Relaxed point defects in S6Mg3In2 (C2/m)

Each is one defect in a periodic cell, named by the atoms that it adds and removes. Nearby atoms may have rearranged, and its site needn't be the most stable one. Unless it was free, the lattice is the bulk crystal's, which may come from another functional.

Mg in place of one S atom (In10Mg16S29, charge +2), loosely relaxed in r2SCAN:
55
Lattice="-8.6673 0 6.0649 -7.5895 5.632 -6.0724 -7.5895 -5.632 -6.0724" pbc="T T T"
Mg -13.07 -0.013 -9.147
Mg -19.47 -0.035 -9.027
S -15.143 -0.013 -7.731
S -12.087 -1.998 -7.621
S -21.554 -0.004 -7.639
S -12.228 2.026 -7.64
In -10.898 3.673 -6.168
In -10.848 -3.706 -6.107
In -14.151 -1.881 -6.082
In -14.108 1.728 -6.002
S -12.976 -3.745 -4.58
S -16.216 -2.03 -4.574
S -9.751 1.994 -4.57
S -13.072 3.76 -4.639
S -6.492 -3.654 -4.513
S -19.674 -0.031 -4.461
S -16.153 1.883 -4.491
S -6.518 3.612 -4.516
S -9.7 -2.049 -4.445
S -13.106 -0.067 -4.437
S -6.717 -0.041 -4.428
Mg -8.731 -4.028 -3.26
Mg -5.231 -1.844 -3.314
Mg -8.891 0.087 -3.247
Mg -18.366 1.821 -3.215
Mg -18.445 -1.846 -3.065
Mg -5.455 1.835 -3.098
Mg -8.727 3.751 -3.079
Mg -15.254 -3.813 -2.99
Mg -11.939 -1.878 -2.957
Mg -15.198 -0.036 -3.034
Mg -11.959 1.776 -3.001
Mg -15.234 3.742 -2.998
S -17.491 -3.694 -1.6
S -10.873 -3.721 -1.628
S -14.185 -2.031 -1.589
S -17.246 -0.047 -1.584
S -10.754 -0.032 -1.631
S -4.433 -0.036 -1.573
S -17.493 3.608 -1.64
S -10.921 3.594 -1.604
S -7.656 1.764 -1.49
S -14.155 1.984 -1.544
In -9.065 -2.024 -0.573
In -12.93 -3.715 -0.017
In -16.27 -1.926 -0.02
In -9.852 1.817 -0.007
In -16.28 1.864 -0.045
In -13.042 3.741 -0.003
Mg -6.487 0.103 0.111
S -11.804 -2 1.501
S -2.375 -0.084 1.485
S -8.641 -0.001 1.573
S -11.881 1.953 1.578
Mg -10.851 -0.071 2.931

Mg in place of one S atom (In10Mg16S29, charge +4), loosely relaxed in r2SCAN:
55
Lattice="-8.6673 0 6.0649 -7.5895 5.632 -6.0724 -7.5895 -5.632 -6.0724" pbc="T T T"
Mg -13.046 -0.033 -9.163
S -15.119 -0.018 -7.747
S -12.24 2.057 -7.661
S -12.039 -1.998 -7.605
In -10.872 3.685 -6.195
In -10.809 -3.707 -6.098
In -14.127 -1.899 -6.117
In -14.02 1.629 -5.984
S -16.156 2.054 -4.713
S -13.073 3.765 -4.699
S -16.15 -2.005 -4.558
S -9.777 1.993 -4.572
S -6.486 3.622 -4.562
S -12.965 -3.726 -4.543
S -6.501 -3.66 -4.511
S -19.655 -0.045 -4.499
S -9.64 -2.049 -4.446
S -13.087 -0.062 -4.399
S -6.686 -0.042 -4.449
Mg -8.741 -4.07 -3.275
Mg -5.322 -1.817 -3.289
Mg -8.862 0.106 -3.318
Mg -18.441 -1.877 -3.078
Mg -18.39 1.736 -3.126
Mg -5.429 1.867 -3.122
Mg -8.695 3.741 -3.105
Mg -15.211 -3.778 -2.966
Mg -11.893 -1.895 -2.989
Mg -15.124 -0.108 -2.951
Mg -11.984 1.836 -3.048
Mg -15.202 3.747 -3.022
Mg -11.883 5.585 -2.988
S -17.472 3.602 -1.673
S -17.458 -3.704 -1.613
S -10.841 -3.692 -1.596
S -10.597 -0.102 -1.582
S -17.231 -0.027 -1.63
S -4.428 -0.013 -1.587
S -14.172 1.939 -1.604
S -10.926 3.591 -1.629
S -13.972 5.59 -1.637
S -14.119 -2.032 -1.528
S -7.621 1.774 -1.499
In -16.282 1.892 -0.06
In -13.031 -3.85 -0.033
In -16.258 -1.929 -0.034
In -9.969 -1.928 0.036
In -9.805 1.924 -0.011
In -13.036 3.693 -0.038
Mg -6.413 0.173 0.133
S -2.376 -0.092 1.476
S -8.658 -0.038 1.463
S -11.859 1.92 1.538
S -11.864 -2.035 1.583
Mg -10.852 -0.003 3.025

Mg in place of one In atom (In9Mg16S30, charge -1), loosely relaxed in r2SCAN:
55
Lattice="-8.6673 0 6.0649 -7.5895 5.632 -6.0724 -7.5895 -5.632 -6.0724" pbc="T T T"
Mg -13.051 0.036 -9.172
S -12.017 -2.001 -7.657
S -15.066 0.004 -7.692
S -12.008 1.981 -7.639
In -10.807 -3.699 -6.072
In -14.097 -1.908 -6.097
In -7.589 1.836 -6.073
In -14.09 1.888 -6.077
In -10.844 3.748 -6.094
S -12.939 -3.668 -4.549
S -6.439 -3.653 -4.522
S -16.181 -1.978 -4.539
S -9.706 -1.961 -4.515
S -19.638 -0.005 -4.483
S -13.136 -0.015 -4.48
S -6.618 -0.008 -4.467
S -16.174 1.982 -4.523
S -9.697 1.989 -4.523
S -6.448 3.647 -4.544
S -12.924 3.654 -4.523
S -9.874 5.618 -4.462
Mg -8.675 -3.757 -3.087
Mg -5.424 -1.848 -3.07
Mg -8.684 -0.026 -3.086
Mg -5.457 1.818 -3.069
Mg -11.926 -5.619 -3.043
Mg -15.187 -3.758 -3.012
Mg -11.92 -1.893 -3.042
Mg -18.419 -1.845 -3.014
Mg -15.17 -0.027 -3.011
Mg -18.405 1.818 -3.03
Mg -11.929 1.831 -3.047
Mg -15.168 3.788 -3.044
Mg -8.67 3.783 -3.044
S -17.414 -3.655 -1.561
S -14.144 -1.97 -1.583
S -7.665 -1.985 -1.564
S -17.23 0.006 -1.622
S -10.712 -0.007 -1.608
S -4.214 0.007 -1.608
S -14.156 1.985 -1.563
S -7.679 1.972 -1.561
S -17.397 3.638 -1.554
S -10.917 3.646 -1.573
S -10.912 -3.677 -1.535
In -13.039 -3.699 -0.009
Mg -16.26 -1.902 -0.016
In -9.755 -1.906 -0.003
In -9.757 1.885 -0.006
In -13.006 3.751 -0.006
S -11.829 -1.989 1.561
S -8.785 -0.003 1.598
S -11.844 1.989 1.551
Mg -10.798 0.038 3.08
S -6.389 -0.005 4.446

In in place of one S atom (In11Mg15S29, charge +1), loosely relaxed in r2SCAN:
55
Lattice="-8.6673 0 6.0649 -7.5895 5.632 -6.0724 -7.5895 -5.632 -6.0724" pbc="T T T"
Mg -13.053 -0.011 -9.144
S -15.115 0.058 -7.708
S -12.177 2.066 -7.65
S -12.056 -1.957 -7.629
In -10.861 3.711 -6.164
In -10.877 -3.7 -6.098
In -14.132 -1.93 -6.066
In -7.598 -1.914 -6.067
In -14.052 1.66 -5.948
S -12.97 -3.748 -4.601
S -9.737 1.977 -4.621
S -9.936 5.553 -4.57
S -6.473 -3.645 -4.493
S -16.216 -1.992 -4.54
S -19.647 0.003 -4.46
S -16.091 1.862 -4.462
S -12.955 3.621 -4.505
S -6.488 3.661 -4.514
S -9.669 -2.039 -4.417
S -13.075 -0.12 -4.449
S -6.688 -0.029 -4.388
Mg -5.21 -1.819 -3.321
Mg -8.911 0.106 -3.264
Mg -8.751 -4.019 -3.212
Mg -18.443 -1.849 -3.053
Mg -18.373 1.797 -3.122
Mg -5.424 1.884 -3.098
Mg -8.737 3.773 -3.113
Mg -15.198 -3.769 -2.999
Mg -11.927 -1.93 -3.012
Mg -15.161 -0.048 -3.004
Mg -11.941 1.847 -2.979
Mg -15.216 3.737 -2.996
Mg -11.945 5.581 -3.034
S -10.933 -3.81 -1.701
S -4.214 -0.003 -1.697
S -10.795 0.066 -1.692
S -17.24 -0.042 -1.582
S -7.688 1.979 -1.605
S -17.451 3.62 -1.628
S -10.892 3.677 -1.564
S -13.999 5.591 -1.591
S -17.462 -3.654 -1.543
S -14.148 -2.013 -1.548
S -14.165 1.953 -1.544
In -6.89 -0.515 -0.412
In -9.608 -2.02 -0.206
In -12.955 -3.796 -0.047
In -16.26 1.9 -0.037
In -9.844 1.873 -0.018
In -13.023 3.731 -0.013
S -11.763 -2.029 1.475
S -11.876 1.964 1.567
S -8.682 0.083 1.668
Mg -10.794 -0.016 2.981

In in place of one S atom (In11Mg15S29, charge +3), loosely relaxed in r2SCAN:
55
Lattice="-8.6673 0 6.0649 -7.5895 5.632 -6.0724 -7.5895 -5.632 -6.0724" pbc="T T T"
Mg -13.03 0.003 -9.129
S -21.533 0.006 -7.671
S -15.089 0.034 -7.698
S -12.015 -1.941 -7.593
S -12.13 2.069 -7.627
In -10.835 -3.689 -6.062
In -10.825 3.732 -6.128
In -14.079 -1.925 -6.047
In -14.003 1.665 -5.98
S -16.12 2.065 -4.628
S -12.981 3.729 -4.591
S -12.929 -3.706 -4.523
S -6.47 -3.627 -4.478
S -16.148 -1.966 -4.526
S -19.632 -0.012 -4.463
S -9.735 2.008 -4.542
S -6.457 3.669 -4.531
S -9.625 -2.016 -4.425
S -13.072 -0.031 -4.381
S -6.651 -0.009 -4.423
Mg -5.285 -1.811 -3.25
Mg -8.838 0.1 -3.27
Mg -8.712 -3.999 -3.201
Mg -5.403 1.909 -3.085
Mg -8.688 3.788 -3.081
Mg -15.168 -3.757 -2.989
Mg -11.888 -1.906 -3.005
Mg -18.416 -1.849 -3.034
Mg -15.132 -0.049 -2.968
Mg -18.419 1.792 -3.048
Mg -11.946 1.84 -3.003
Mg -15.177 3.786 -2.975
Mg -11.9 5.614 -3.025
S -17.443 -3.664 -1.555
S -10.819 -3.675 -1.574
S -17.209 0.007 -1.599
S -10.618 -0.047 -1.557
S -4.324 0.017 -1.593
S -14.152 1.966 -1.561
S -17.443 3.645 -1.624
S -10.903 3.622 -1.587
S -14.115 -2.004 -1.513
S -7.632 1.91 -1.521
In -6.9 -0.64 -0.564
In -12.992 -3.796 -0.004
In -16.246 -1.907 -0.01
In -9.866 -1.922 0.013
In -16.255 1.918 -0.02
In -9.791 1.948 0.023
In -13.009 3.734 -0.014
S -2.322 -0.048 1.528
S -11.82 -2.005 1.57
S -8.707 0.024 1.583
S -11.852 1.973 1.574
Mg -10.827 0.026 3.041

In in place of one S atom (In11Mg15S29, charge +5), relaxed in r2SCAN:
55
Lattice="-8.6673 0 6.0649 -7.5895 5.632 -6.0724 -7.5895 -5.632 -6.0724" pbc="T T T"
Mg -13.065 -0.038 -9.196
Mg -19.452 -0.045 -9.029
S -15.116 -0.035 -7.757
S -12.227 2.058 -7.666
S -12.063 -2.003 -7.612
In -10.844 3.667 -6.185
In -10.784 -3.652 -6.11
In -14.125 -1.864 -6.117
In -14.028 1.626 -6.004
S -16.128 2.04 -4.708
S -13.075 3.788 -4.709
S -16.139 -2.017 -4.561
S -6.51 3.614 -4.571
S -12.947 -3.724 -4.537
S -6.512 -3.665 -4.524
S -19.663 -0.041 -4.511
S -6.682 -0.034 -4.46
S -9.773 1.995 -4.549
S -9.654 -2.043 -4.446
S -13.089 -0.058 -4.394
Mg -8.74 -4.052 -3.271
Mg -5.346 -1.83 -3.302
Mg -8.852 0.087 -3.333
Mg -5.416 1.869 -3.16
Mg -8.725 3.82 -3.177
Mg -18.441 -1.862 -3.086
Mg -18.448 1.727 -3.074
Mg -15.14 -0.091 -2.96
Mg -11.941 1.738 -2.963
Mg -15.212 3.732 -2.993
Mg -15.207 -3.77 -2.938
Mg -11.883 -1.85 -2.941
S -17.473 3.599 -1.671
S -17.451 -3.695 -1.628
S -10.85 -3.695 -1.608
S -10.566 -0.104 -1.566
S -17.232 -0.033 -1.627
S -4.434 -0.027 -1.604
S -14.152 1.941 -1.6
S -10.923 3.576 -1.636
S -13.975 5.587 -1.645
S -14.114 -2.022 -1.525
S -7.618 1.735 -1.505
In -16.277 1.87 -0.064
In -13.047 -3.854 -0.037
In -9.957 -1.975 0.044
In -16.251 -1.912 -0.029
In -9.816 1.938 0.001
In -13.044 3.704 -0.036
In -6.424 0.153 0.11
S -2.392 -0.057 1.453
S -8.659 -0.049 1.474
S -11.85 1.924 1.543
S -11.868 -2.033 1.6
Mg -10.851 -0.004 3.026

In in place of one S atom (In11Mg15S29, charge -1), relaxed in r2SCAN:
55
Lattice="-8.6673 0 6.0649 -7.5895 5.632 -6.0724 -7.5895 -5.632 -6.0724" pbc="T T T"
Mg -13.026 0.019 -9.111
S -15.166 -0.095 -7.872
S -11.897 1.994 -7.805
S -12.024 -1.948 -7.614
S -21.609 -0.001 -7.631
In -10.904 3.68 -6.15
In -10.848 -3.695 -6.067
In -14.142 -1.812 -6.058
In -14.225 1.864 -6.119
In -7.586 -1.895 -6.029
S -12.984 -3.692 -4.614
S -9.703 1.986 -4.585
S -6.463 -3.618 -4.464
S -16.213 -1.97 -4.503
S -19.637 -0.015 -4.454
S -6.439 3.65 -4.523
S -9.659 -2.023 -4.355
S -13.097 -0.046 -4.435
S -12.892 3.713 -4.379
S -6.667 -0.029 -4.315
S -16.256 1.845 -4.233
Mg -5.115 -1.838 -3.299
Mg -8.75 -4.014 -3.165
Mg -8.881 0.125 -3.196
Mg -5.415 1.886 -3.06
Mg -18.42 1.95 -3.079
Mg -8.72 3.771 -3.106
Mg -15.188 -3.75 -2.986
Mg -11.954 -1.874 -3.019
Mg -18.415 -1.824 -3.026
Mg -15.173 -0.034 -3.014
Mg -11.943 1.83 -2.995
Mg -15.21 3.719 -2.965
Mg -11.948 5.587 -3.021
S -10.968 -3.813 -1.69
S -4.163 0.017 -1.709
S -10.789 0.06 -1.672
S -7.68 1.994 -1.573
S -17.446 -3.627 -1.529
S -14.132 -2 -1.53
S -17.213 -0.057 -1.497
S -14.133 1.952 -1.496
S -10.875 3.648 -1.533
S -17.414 3.726 -1.527
In -6.765 -0.469 -0.319
In -9.437 -2.141 -0.23
In -12.929 -3.756 -0.007
In -9.81 1.84 0.013
In -16.25 1.915 -0.029
In -12.994 3.753 -0.002
S -11.742 -1.915 1.381
S -2.341 -0.038 1.503
S -11.85 1.98 1.602
S -8.653 0.099 1.708
Mg -10.759 -0.017 2.978

In in place of one S atom (In11Mg15S29, charge +4, atomic moments summing to 0.5 μB), relaxed in r2SCAN:
55
Lattice="-8.6673 0 6.0649 -7.5895 5.632 -6.0724 -7.5895 -5.632 -6.0724" pbc="T T T"
Mg -13.061 -0.025 -9.175
S -15.11 0.011 -7.733
S -12.191 2.062 -7.659
S -12.052 -1.98 -7.606
In -10.837 3.685 -6.166
In -10.819 -3.686 -6.106
In -14.133 -1.893 -6.116
In -14.008 1.655 -5.993
S -13.024 -3.851 -4.651
S -16.129 2.059 -4.703
S -9.757 1.984 -4.564
S -6.495 3.632 -4.569
S -12.995 3.701 -4.596
S -6.503 -3.646 -4.505
S -16.155 -1.993 -4.545
S -19.66 -0.027 -4.496
S -9.681 -2.042 -4.445
S -13.092 -0.085 -4.402
S -6.677 -0.032 -4.449
Mg -8.738 -4.031 -3.251
Mg -5.331 -1.817 -3.272
Mg -8.839 0.09 -3.3
Mg -18.445 -1.855 -3.072
Mg -18.432 1.747 -3.081
Mg -5.416 1.888 -3.137
Mg -8.713 3.789 -3.133
Mg -15.207 -3.784 -2.973
Mg -11.902 -1.891 -2.983
Mg -15.135 -0.094 -2.96
Mg -11.952 1.78 -3.002
Mg -15.203 3.741 -2.993
Mg -11.883 5.58 -2.99
S -17.461 3.602 -1.661
S -17.442 -3.665 -1.595
S -10.855 -3.698 -1.619
S -14.114 -2.036 -1.55
S -10.586 -0.093 -1.572
S -17.226 -0.024 -1.623
S -4.332 -0.011 -1.639
S -14.162 1.934 -1.59
S -7.656 1.873 -1.569
S -10.924 3.586 -1.612
S -13.967 5.592 -1.626
In -6.568 -0.093 -0.09
In -16.273 1.881 -0.054
In -13.036 -3.839 -0.031
In -9.927 -1.95 0.023
In -16.256 -1.911 -0.024
In -9.809 1.939 0.008
In -13.038 3.706 -0.03
S -2.36 -0.065 1.483
S -11.859 1.944 1.547
S -11.868 -2.046 1.569
S -8.733 -0.012 1.555
Mg -10.841 0.001 3.027

In in place of one Mg atom (In11Mg14S30, charge +1), loosely relaxed in r2SCAN:
55
Lattice="-8.6673 0 6.0649 -7.5895 5.632 -6.0724 -7.5895 -5.632 -6.0724" pbc="T T T"
Mg -13.018 -0.006 -9.123
S -15.051 0.008 -7.671
S -11.995 -1.969 -7.618
S -12.005 1.955 -7.616
In -10.865 -3.767 -6.11
In -14.064 -1.865 -6.06
In -10.864 3.761 -6.116
In -14.062 1.858 -6.044
S -12.929 -3.663 -4.538
S -6.435 -3.649 -4.513
S -16.152 -1.972 -4.519
S -9.675 -1.981 -4.538
S -19.628 -0.007 -4.471
S -6.618 -0.003 -4.477
S -16.161 1.981 -4.516
S -9.677 1.973 -4.518
S -6.435 3.646 -4.527
S -12.926 3.663 -4.544
S -13.1 -0.008 -4.445
Mg -15.175 -3.803 -3.046
Mg -8.676 -3.8 -3.047
Mg -11.931 -1.88 -3.047
Mg -5.391 -1.88 -3.034
Mg -18.42 -1.84 -3.045
Mg -15.157 0.002 -3.019
In -8.671 -0.014 -3.044
Mg -18.432 1.831 -3.044
Mg -11.946 1.876 -3.05
Mg -5.399 1.879 -3.036
Mg -15.162 3.794 -3.041
Mg -8.661 3.802 -3.047
Mg -11.916 5.626 -3.034
S -17.442 -3.67 -1.574
S -10.905 -3.657 -1.564
S -14.155 -1.993 -1.568
S -7.657 -1.986 -1.559
S -17.21 -0.005 -1.596
S -10.724 0.007 -1.61
S -4.235 0.003 -1.64
S -14.158 1.984 -1.554
S -7.676 1.965 -1.561
S -10.895 3.64 -1.569
S -17.439 3.665 -1.588
In -16.264 -1.945 -0.051
In -16.268 1.938 -0.051
In -13.005 -3.755 -0.01
In -9.747 -1.936 0.017
In -9.746 1.931 0.037
In -13.003 3.749 -0.018
S -11.846 -1.995 1.532
S -11.857 1.999 1.539
S -8.792 -0.012 1.579
S -2.296 -0.004 1.583
Mg -10.855 0.002 2.988
S -6.381 -0.002 4.452
